Relaxed surfaces of Y27Ge53 (C2)

Miller indices refer to the conventional cell with roughly a = 6.8 Å, b = 11.7 Å, c = 42.3 Å, beta = 96.1°. A slab's termination, or an adsorbate's site, needn't be the most stable one. Unless it was free, the lattice is the bulk crystal's, which may come from another functional.

A (11-3) slab (106 Ge and 54 Y atoms), relaxed in LDA with the first 68 atoms held:
160
Lattice="6.7539 0 0 -1.1316 43.9542 0 0 0 28.1036" pbc="T T F"
Ge 1.104 25.599 11.793
Y 2.244 31.932 11.81
Ge 1.107 38.31 11.841
Y 3.409 0.848 11.938
Ge 2.725 7.304 11.968
Y 3.31 13.683 12.131
Ge -0.092 20.211 12.086
Ge 3.6 25.315 12.14
Ge 0.205 34.008 12.059
Y 5.579 27.433 12.383
Ge 4.469 33.872 12.445
Ge 4.482 21.452 12.489
Y 5.624 40.32 12.495
Ge 6.084 2.796 12.567
Y 0.015 9.252 12.606
Ge 1.111 15.571 12.629
Ge 5.579 16.493 12.864
Y 2.107 22.965 12.973
Ge 2.868 29.383 13.018
Y 2.239 35.825 13.097
Ge 3.363 42.257 13.144
Y 3.374 4.743 13.21
Ge 4.489 11.08 13.215
Ge 5.36 6.828 13.435
Ge -0.507 24.839 13.599
Ge 0.86 42.127 13.551
Ge 1.992 11.103 13.664
Y 5.599 31.331 13.65
Ge 4.481 37.771 13.715
Y 6.71 0.254 13.784
Ge 1.112 6.692 13.832
Y -0.083 13.145 13.781
Ge 3.394 19.625 13.878
Ge 2.001 2.329 13.993
Ge 0.212 37.701 14.133
Ge 1.106 20.502 14.232
Y 2.236 26.816 14.272
Ge 1.108 33.27 14.309
Y 2.327 39.728 14.305
Ge 4.485 2.198 14.426
Y 3.358 8.634 14.497
Ge 4.489 14.968 14.482
Ge 0.233 28.902 14.487
Ge 3.619 33.143 14.708
Ge 2.2 15.843 14.835
Y 5.662 22.32 14.942
Ge 4.482 28.775 14.883
Y 5.616 35.235 14.893
Y -0.029 4.141 15.046
Ge 3.599 24.366 15.047
Ge 4.988 41.654 14.991
Ge 6.104 10.627 15.119
Ge 1.107 24.317 15.476
Y 2.224 30.717 15.534
Ge 2.86 37.162 15.571
Y 2.227 43.597 15.616
Ge 4.49 6.074 15.68
Y 3.489 12.509 15.723
Ge 0.018 18.975 15.85
Ge 2.005 5.956 16.092
Ge 4.485 19.894 16.085
Y 5.631 26.225 16.08
Ge 1.113 14.016 16.225
Ge -0.525 32.669 16.163
Ge 1.108 1.591 16.26
Y -0.034 8.043 16.305
Y 5.498 39.085 16.271
Ge 0.866 41.113 16.44
Y -0.02 6.619 7.939
Ge 2.185 8.565 8.039
Ge 4.64 8.553 8.13
Ge 0.104 22.748 8.397
Ge 4.465 22.711 8.449
Ge 5.562 4.122 8.632
Ge 1.215 4.114 8.759
Y 5.621 28.661 8.991
Y 0.05 10.344 9.065
Ge 3.418 30.62 9.096
Ge 0.954 30.599 9.173
Ge 3.217 43.94 9.335
Ge 2.235 12.396 9.389
Y 3.361 5.948 9.452
Y 2.289 24.178 9.456
Ge 0.071 26.043 9.526
Ge 4.362 26.164 9.752
Ge -0.142 39.048 9.957
Y 6.685 1.473 10.072
Y 5.53 32.428 10.108
Ge 1.141 7.901 10.192
Ge 3.51 21.232 10.207
Y 0.223 14.372 10.259
Ge 5.375 7.81 10.444
Ge 3.407 34.532 10.404
Ge 4.575 15.783 10.496
Ge 1.087 21.746 10.489
Y 2.245 28.027 10.505
Ge 2.194 16.536 10.6
Ge 4.469 3.355 10.672
Y 3.34 9.909 10.685
Y 2.082 40.984 10.813
Ge 4.531 42.577 10.82
Ge 1.973 3.273 11.01
Ge 5.411 11.999 10.99
Y 5.636 23.616 11.066
Ge 0.136 43.043 11.223
Ge 4.459 29.997 11.254
Y 5.572 36.479 11.309
Y 0.014 5.379 11.38
Ge 1.107 11.754 11.419
Ge 4.057 18.181 11.408
Ge 0.214 29.875 11.49
Ge 3.521 38.479 11.492
Y 2.234 21.674 16.592
Ge 5.441 1.538 16.688
Ge 2.033 10.073 16.667
Ge 5.676 15.143 16.685
Ge 1.102 28.175 16.709
Y 3.352 3.506 16.827
Y 2.225 34.616 16.791
Ge 3.354 41.076 16.812
Ge 4.527 9.949 16.926
Ge 3.552 28.013 17.131
Ge 0.257 36.669 17.065
Ge 1.545 17.289 17.315
Y 5.641 30.055 17.439
Ge 4.493 36.455 17.372
Ge 4.443 23.872 17.455
Y -1.047 42.976 17.463
Y -0.001 11.855 17.641
Ge 5.552 5.405 17.726
Ge 0.129 23.506 17.661
Ge 3.61 32.167 17.689
Y 2.119 25.577 17.894
Ge 1.085 32.055 17.92
Y 3.467 7.511 18.046
Ge 3.375 18.946 18.133
Y 2.279 38.51 18.093
Ge 2.443 0.973 18.183
Ge 4.494 13.636 18.26
Ge 0.961 19.654 18.26
Ge 2.092 14.237 18.51
Y 5.319 21.123 18.45
Y 5.627 34.03 18.662
Ge 0.051 27.539 18.778
Ge 1.257 9.16 18.922
Ge 0.117 40.445 18.865
Y 2.14 42.394 18.988
Ge 5.583 9.373 19.12
Y 2.153 29.632 19.08
Ge 4.376 40.516 19.065
Ge 3.069 22.965 19.176
Y 3.306 11.222 19.313
Ge 0.994 35.929 19.448
Y 5.666 37.894 19.568
Ge 3.474 36.051 19.674
Ge 4.347 31.419 19.996
Ge 0.06 31.485 20.103
Y 2.274 33.401 20.161
Ge 5.522 12.597 20.323
Ge 1.147 12.75 20.263

A (11-3) slab (159 Ge and 81 Y atoms), relaxed in LDA with the first 69 atoms held:
240
Lattice="6.7539 0 0 -1.1316 43.9542 0 0 0 33.6638" pbc="T T F"
Ge 4.485 2.198 14.426
Y 3.358 8.634 14.497
Ge 4.489 14.968 14.482
Ge 0.233 28.902 14.487
Ge 3.619 33.143 14.708
Ge 2.2 15.843 14.835
Y 5.662 22.32 14.942
Ge 4.482 28.775 14.883
Y 5.616 35.235 14.893
Y -0.029 4.141 15.046
Ge 3.599 24.366 15.047
Ge 4.988 41.654 14.991
Ge 6.104 10.627 15.119
Ge 1.107 24.317 15.476
Y 2.224 30.717 15.534
Ge 2.86 37.162 15.571
Y 2.227 43.597 15.616
Ge 4.49 6.074 15.68
Y 3.489 12.509 15.723
Ge 0.018 18.975 15.85
Ge 2.005 5.956 16.092
Ge 4.485 19.894 16.085
Y 5.631 26.225 16.08
Ge 1.113 14.016 16.225
Ge -0.525 32.669 16.163
Ge 1.108 1.591 16.26
Y -0.034 8.043 16.305
Y 5.498 39.085 16.271
Ge 0.866 41.113 16.44
Ge 1.999 10.154 16.572
Ge 5.688 15.257 16.629
Y 2.302 21.782 16.591
Ge 5.358 1.451 16.677
Ge 1.106 28.182 16.741
Y 2.211 34.599 16.812
Y 3.373 3.54 16.892
Ge 4.491 9.94 16.944
Ge 3.364 41.113 16.87
Ge 0.234 36.693 17.013
Ge 1.11 16.825 17.137
Ge 3.592 28.031 17.144
Ge 4.482 23.781 17.353
Y 5.622 30.114 17.37
Ge 4.485 36.493 17.401
Ge 6.103 5.487 17.528
Y -1.099 42.985 17.499
Ge 3.286 18.394 17.646
Ge 3.583 32.19 17.619
Y -0.066 11.865 17.691
Ge 0.224 23.497 17.7
Y 2.203 25.616 17.943
Ge 1.106 19.634 18.049
Ge 1.093 32.055 18.005
Ge 2.708 0.979 18.128
Y 2.248 38.502 18.055
Y 3.393 7.434 18.166
Ge 4.489 13.754 18.189
Ge 2.203 14.676 18.424
Y 5.485 21.148 18.534
Ge -0.507 27.565 18.578
Y 5.617 34.008 18.657
Ge -0.013 40.44 18.704
Y -0.002 2.926 18.77
Ge 1.113 9.263 18.776
Ge 1.984 5.01 18.995
Ge 4.238 40.309 19.111
Ge 5.37 9.286 19.224
Ge 2.871 23.022 19.159
Y 2.223 29.513 19.21
Y 0.006 6.604 7.986
Ge 2.203 8.508 8.074
Ge 4.667 8.557 8.155
Ge 0.096 22.799 8.401
Ge 4.463 22.745 8.475
Ge 5.584 4.101 8.64
Ge 1.236 4.093 8.791
Y 5.626 28.669 9.023
Y 0.093 10.316 9.08
Ge 3.43 30.595 9.111
Ge 0.96 30.62 9.192
Ge 4.321 0.047 9.35
Y 3.391 5.928 9.439
Ge 2.252 12.412 9.421
Y 2.287 24.197 9.468
Ge 0.073 26.055 9.545
Ge 4.362 26.163 9.737
Ge -0.146 39.059 9.94
Y 6.707 1.466 10.065
Y 5.533 32.41 10.112
Ge 3.503 21.231 10.201
Ge 1.209 7.875 10.266
Y 0.238 14.41 10.27
Ge 4.497 15.688 10.275
Ge 3.439 34.528 10.425
Ge 5.425 7.81 10.45
Ge 1.089 21.776 10.472
Y 2.244 28.028 10.51
Ge 4.444 3.307 10.641
Ge 2.21 16.636 10.637
Y 3.355 9.918 10.674
Y 2.077 40.975 10.806
Ge 4.505 42.596 10.815
Ge 5.38 12.037 10.895
Ge 1.966 3.249 11.054
Y 5.621 23.599 11.111
Ge 0.137 43.045 11.161
Ge 4.433 29.989 11.298
Y 5.553 36.503 11.282
Y 0.02 5.359 11.404
Ge 1.068 11.77 11.428
Ge 4.193 18.165 11.452
Ge 0.207 29.896 11.499
Ge 3.491 38.482 11.53
Y 2.27 32.006 11.734
Ge 1.089 25.608 11.803
Ge 1.076 38.294 11.829
Y 3.439 0.812 12.008
Ge 2.959 7.294 11.961
Ge -0.089 20.214 12.011
Ge 0.209 34.056 11.99
Y 3.307 13.718 12.072
Ge 3.579 25.382 12.088
Y 5.57 27.437 12.416
Ge 6.03 2.774 12.538
Ge 4.487 21.357 12.497
Ge 4.523 33.876 12.479
Y 5.596 40.323 12.486
Y 0.006 9.248 12.645
Ge 5.506 16.212 12.593
Ge 1.147 15.646 12.668
Y 2.128 22.94 12.972
Ge 2.746 29.392 13.028
Y 2.311 35.802 13.032
Ge 4.506 11.118 13.139
Ge 3.374 42.29 13.136
Y 3.39 4.724 13.217
Ge 0.856 42.166 13.448
Ge 5.407 6.819 13.495
Ge 2.033 11.114 13.648
Ge -0.501 24.853 13.615
Y 5.629 31.326 13.679
Ge 4.51 37.795 13.732
Y 6.715 0.259 13.811
Ge 1.171 6.705 13.807
Y -0.088 13.149 13.795
Ge 3.399 19.536 13.841
Ge 1.978 2.354 13.963
Ge 0.245 37.694 14.118
Ge 1.117 20.482 14.202
Y 2.236 26.818 14.295
Ge 1.13 33.297 14.254
Y 2.34 39.757 14.324
Y 3.27 11.337 19.328
Ge 1.106 35.95 19.272
Y 2.217 42.399 19.334
Ge 4.466 4.844 19.431
Ge 0.044 17.767 19.416
Ge 5.408 0.514 19.627
Ge 3.598 35.864 19.702
Ge 4.492 18.625 19.76
Y 5.631 24.99 19.829
Y 5.696 37.903 19.834
Ge 4.436 31.439 19.888
Ge 1.133 0.348 20.028
Y -0.03 6.828 20.018
Ge 1.096 13.197 20.089
Ge 3.596 27.085 20.052
Ge 0.193 31.349 20.209
Ge 5.564 14.123 20.429
Y 2.232 33.424 20.441
Y 2.325 20.496 20.473
Ge 1.124 26.92 20.496
Ge 1.675 39.86 20.543
Y 3.297 2.345 20.686
Ge 2.774 8.77 20.656
Ge 0.206 22.525 20.705
Ge 4.441 22.489 21.088
Y 5.629 28.911 21.063
Ge -0.554 35.369 21.126
Ge 1.062 4.271 21.209
Y 5.625 41.757 21.154
Y 0.101 10.711 21.266
Ge 1.157 18.026 21.584
Ge 5.365 4.121 21.707
Y 2.282 24.427 21.719
Ge 2.673 30.838 21.728
Ge 4.494 12.293 21.762
Y 5.791 19.99 21.848
Y 2.148 37.271 21.805
Ge 3.363 43.723 21.847
Y 3.32 6.155 21.905
Ge 3.652 17.683 21.943
Ge 4.26 39.242 22.033
Ge 5.397 8.255 22.183
Ge 2.317 13.427 22.276
Ge 4.524 26.371 22.261
Y 5.593 32.807 22.334
Ge 0.01 39.241 22.327
Ge 0.916 43.652 22.312
Y -0.018 1.695 22.405
Ge 1.158 8.146 22.452
Ge 4.858 15.49 22.58
Ge 3.62 34.849 22.627
Ge 0.207 26.191 22.769
Ge 1.101 34.653 22.913
Y 2.265 28.233 23.015
Y 2.35 41.147 23.026
Y 3.386 10.08 23.142
Ge 1.053 21.976 23.067
Ge 0.204 30.357 23.246
Ge 2.138 3.62 23.271
Ge 3.59 21.617 23.34
Y 5.53 23.754 23.44
Ge 4.415 30.261 23.429
Y 0.072 5.728 23.593
Ge -0.069 17.086 23.564
Y 5.656 36.704 23.638
Ge 4.774 43.112 23.719
Ge 1.122 11.851 23.789
Y 1.967 19.238 23.994
Ge 5.481 12.418 24.059
Ge 4.86 18.72 24.238
Y 2.239 32.236 24.219
Ge 3.435 25.705 24.306
Ge 3.515 38.62 24.449
Ge 4.624 7.402 24.461
Y 5.544 40.562 24.52
Y 5.513 27.847 24.633
Ge 1.021 38.717 24.589
Ge 2.199 7.597 24.664
Ge 6.188 20.974 24.664
Y -0.068 9.416 24.832
Ge 4.362 34.129 25.005
Y 2.284 36.082 25.119
Ge 0.092 34.247 25.212
Ge 0.961 29.601 25.534
Ge 3.43 29.709 25.643
Y 5.636 31.594 25.687
Ge 2.146 10.784 25.837
Ge 4.527 10.924 25.791

A (021) slab (106 Ge and 54 Y atoms), relaxed in LDA with the first 62 atoms held:
160
Lattice="6.7549 0 0 1.1187 42.1867 0 0 0 26.7498" pbc="T T F"
Ge 6.491 30.64 11.179
Ge 4.74 9.11 11.251
Ge 7.245 34.76 11.321
Y 6.776 7.023 11.389
Ge 3.332 21.516 11.386
Ge 4.752 4.929 11.541
Ge 5.621 22.44 11.578
Y 4.508 36.787 11.618
Ge 2.254 9.036 11.671
Ge 3.122 26.388 11.706
Ge 2.239 38.74 11.888
Y 6.78 11.078 11.978
Y 1.045 24.359 11.951
Ge 5.618 26.489 12.147
Y 4.496 40.848 12.077
Ge 2.255 13.064 12.234
Ge 6.495 38.747 12.327
Y 6.812 15.121 12.41
Y 1.143 28.396 12.423
Ge 5.635 0.74 12.475
Ge 4.747 13.09 12.666
Ge 3.858 30.423 12.709
Y 3.366 2.692 12.751
Ge 2.253 17.037 12.792
Ge 1.378 0.613 12.894
Ge 3.125 34.542 12.869
Ge 0.628 4.723 13.022
Ge 4.54 17.962 12.985
Y 1.126 32.456 12.995
Y 3.375 6.754 13.308
Ge 5.628 34.485 13.267
Ge 6.711 21.229 13.442
Ge 2.243 22.171 13.51
Ge 5.632 8.778 13.605
Y 1.127 36.501 13.578
Y 4.439 24.118 13.67
Ge 3.842 38.601 13.847
Y 3.386 10.815 13.859
Ge 1.383 8.723 14.017
Ge 2.241 26.145 14.065
Y 1.119 40.565 14.098
Ge 0.645 12.88 14.176
Ge 6.512 30.217 14.205
Ge 4.032 0.336 14.396
Y 4.471 28.124 14.364
Y 3.257 14.835 14.461
Ge 6.504 26.001 14.474
Ge 4.748 4.507 14.57
Ge 2.242 30.173 14.63
Y 6.747 2.429 14.713
Ge 5.632 16.409 14.672
Ge 1.055 17.706 14.853
Y 4.475 32.186 14.912
Ge 2.246 4.453 14.969
Ge 5.626 19.334 15.081
Ge 2.234 34.206 15.206
Y 6.748 6.478 15.264
Ge 3.441 20.962 15.309
Ge 6.496 38.329 15.33
Y 4.457 36.248 15.45
Ge 4.016 8.512 15.547
Ge 5.619 22.259 15.491
Ge 5.695 23.35 7.432
Ge 3.334 23.485 7.445
Ge 2.483 9.85 7.784
Ge 6.74 39.336 7.906
Y 1.093 25.006 7.995
Y 4.627 37.277 8.046
Ge 5.65 26.977 8.097
Y 6.691 11.558 8.228
Ge 4.477 13.678 8.268
Ge 1.195 1.214 8.432
Ge 2.259 16.993 8.51
Y 4.523 41.337 8.476
Ge 4.829 9.376 8.58
Ge 3.338 31.005 8.578
Ge 3.182 26.897 8.668
Y 1.127 28.988 8.723
Y 6.509 15.747 8.78
Ge 4.52 18.042 8.752
Ge 5.773 30.997 8.75
Ge 1.095 5.243 8.911
Y 3.264 3.259 9.058
Ge 5.418 5.244 9.105
Ge 5.733 34.986 9.215
Ge 6.697 22.147 9.347
Y 1.156 32.936 9.25
Ge 2.583 19.668 9.382
Y 3.223 7.233 9.505
Ge 3.236 35.035 9.48
Ge 3.076 39.148 9.494
Ge 0.906 9.238 9.6
Ge 2.281 22.923 9.635
Y 1.059 37.088 9.744
Ge 1.348 13.518 9.847
Y 4.664 24.676 9.96
Ge 5.595 39.089 10.032
Ge 4.737 1.016 10.108
Y 3.374 11.46 10.127
Ge 7.065 26.645 10.186
Ge 5.665 13.279 10.337
Y 1.112 41.109 10.26
Y 4.529 28.68 10.424
Ge 2.261 0.934 10.577
Y 3.436 15.388 10.619
Ge 1.254 17.908 10.703
Y 6.797 2.934 10.765
Ge 2.259 30.719 10.816
Ge 5.605 17.385 10.905
Y 4.522 32.807 10.96
Ge 2.225 4.987 11.153
Y 1.314 23.839 15.712
Ge 2.253 38.25 15.746
Ge 4.711 12.597 15.806
Y 6.711 10.46 15.876
Ge 1.36 0.184 16.041
Ge 3.737 25.798 15.995
Ge 2.205 12.433 16.08
Y 4.492 40.266 16.207
Ge 5.61 0.125 16.296
Y 1.189 27.865 16.335
Y 6.773 14.517 16.422
Ge 5.67 29.828 16.498
Y 3.443 2.181 16.639
Ge 2.232 16.456 16.693
Ge 5.951 34.017 16.652
Ge 5.698 4.173 16.843
Y 1.145 31.865 16.769
Ge 4.65 17.048 16.893
Ge 3.239 29.869 16.954
Y 3.442 6.149 17.103
Ge 3.54 34.178 17.327
Ge 1.442 4.082 17.445
Ge 1.285 8.223 17.374
Y 1.203 35.987 17.398
Ge 2.388 21.617 17.53
Ge 6.59 25.6 17.454
Ge 5.52 8.283 17.628
Y 3.354 10.3 17.659
Ge 6.785 21.881 17.712
Y 4.468 23.541 17.667
Ge 5.803 38.002 17.786
Y 1.134 40.039 17.777
Ge 3.356 37.978 17.978
Y 3.418 14.204 18.149
Ge 2.344 25.63 18.084
Y 4.622 27.574 18.089
Ge 5.493 12.168 18.208
Y 6.648 1.852 18.401
Ge 1.168 12.386 18.358
Ge 3.209 42.03 18.438
Ge 5.673 41.952 18.52
Ge 6.764 29.617 18.635
Y 4.73 31.759 18.596
Y 6.655 6.006 18.82
Ge 5.591 15.834 18.85
Ge 1.232 15.794 18.907
Ge 4.554 3.948 18.973
Ge 6.754 33.718 19.038
Ge 2.325 33.219 19.229
